Relaxed point defects in AlHf4N3 (P63/mmc)

Each is one defect in a periodic cell, named by the atoms that it adds and removes. Nearby atoms may have rearranged, and its site needn't be the most stable one. Unless it was free, the lattice is the bulk crystal's, which may come from another functional.

One interstitial Br atom (Al14BrHf56N42), relaxed in r2SCAN with the lattice free:
113
Lattice="6.3906 5.5343 0 1.5976 -8.3015 0 0 0 -24.9454" pbc="T T T"
N 3.213 -5.527 -24.879
N 1.612 -2.762 -24.879
N 4.807 -2.759 -24.879
N 0.015 0.007 -24.878
N 3.215 0.008 -24.882
N 6.403 0.01 -24.882
N 4.807 2.77 -24.882
Hf 1.611 -6.453 -23.527
Hf 3.211 -3.683 -23.526
Hf 6.409 -3.683 -23.527
Hf 1.611 -0.912 -23.527
Hf 4.808 -0.916 -23.528
Hf 3.21 1.852 -23.528
Hf 6.406 1.852 -23.528
N 1.614 -4.606 -22.292
N 4.808 -4.604 -22.292
N 3.209 -1.838 -22.292
N 6.402 -1.839 -22.291
N 1.614 0.933 -22.291
N 4.808 0.929 -22.292
N 6.408 3.694 -22.291
Hf 3.21 -5.529 -20.982
Hf 1.612 -2.759 -20.982
Hf 4.809 -2.76 -20.982
Hf 0.015 0.007 -20.986
Hf 3.211 0.006 -20.984
Hf 6.406 0.007 -20.984
Hf 4.808 2.774 -20.984
Al 1.612 -6.45 -18.704
Al 3.21 -3.683 -18.704
Al 6.407 -3.683 -18.704
Al 1.613 -0.914 -18.704
Al 4.81 -0.914 -18.704
Al 3.211 1.85 -18.704
Al 6.403 1.853 -18.704
Hf 3.21 -5.529 -16.425
Hf 1.612 -2.759 -16.425
Hf 4.809 -2.76 -16.425
Hf 0.015 0.007 -16.422
Hf 3.211 0.006 -16.423
Hf 6.406 0.007 -16.423
Hf 4.808 2.774 -16.423
N 1.614 -4.606 -15.116
N 4.808 -4.604 -15.116
N 3.209 -1.838 -15.116
N 6.402 -1.839 -15.117
N 1.614 0.933 -15.117
N 4.808 0.929 -15.116
N 6.408 3.694 -15.117
Hf 1.611 -6.453 -13.881
Hf 3.211 -3.683 -13.881
Hf 6.409 -3.683 -13.88
Hf 1.611 -0.912 -13.88
Hf 4.808 -0.916 -13.879
Hf 3.21 1.852 -13.879
Hf 6.406 1.852 -13.879
N 3.213 -5.527 -12.529
N 1.612 -2.762 -12.529
N 4.807 -2.759 -12.529
N 0.015 0.007 -12.529
N 3.215 0.008 -12.525
N 6.403 0.01 -12.525
N 4.807 2.77 -12.525
Hf 1.618 -4.614 -11.167
Hf 4.814 -4.596 -11.167
Hf 3.201 -1.838 -11.167
Hf 6.399 -1.83 -11.176
Hf 1.623 0.931 -11.177
Hf 4.808 0.929 -11.16
Hf 6.402 3.687 -11.176
N 1.609 -6.455 -9.939
N 3.211 -3.683 -9.947
N 6.413 -3.683 -9.939
N 1.611 -0.909 -9.94
N 4.817 -0.908 -9.939
N 3.213 1.841 -9.939
N 6.396 1.855 -9.939
Hf 0.016 0.007 -8.705
Hf 3.225 -5.511 -8.635
Hf 1.621 -2.78 -8.635
Hf 4.787 -2.757 -8.635
Hf 3.241 -0.011 -8.578
Hf 6.407 0.042 -8.578
Hf 4.778 2.757 -8.578
Al 1.767 -4.74 -6.231
Al 4.847 -4.407 -6.231
Al 3.018 -1.903 -6.231
Al 5.759 -1.552 -6.231
Br 0.014 0.006 -6.231
Al 4.807 0.931 -6.231
Al 2.179 1.345 -6.231
Al 6.484 2.994 -6.231
Hf 3.241 -0.011 -3.885
Hf 6.407 0.042 -3.884
Hf 4.778 2.757 -3.884
Hf 3.225 -5.511 -3.827
Hf 1.621 -2.78 -3.827
Hf 4.787 -2.757 -3.827
Hf 0.016 0.007 -3.757
N 1.609 -6.455 -2.523
N 3.211 -3.683 -2.515
N 6.413 -3.683 -2.523
N 1.611 -0.909 -2.523
N 4.817 -0.908 -2.523
N 3.213 1.841 -2.523
N 6.396 1.855 -2.523
Hf 1.618 -4.614 -1.295
Hf 4.814 -4.596 -1.295
Hf 3.201 -1.838 -1.295
Hf 6.399 -1.83 -1.286
Hf 1.623 0.931 -1.286
Hf 4.808 0.929 -1.302
Hf 6.402 3.687 -1.286
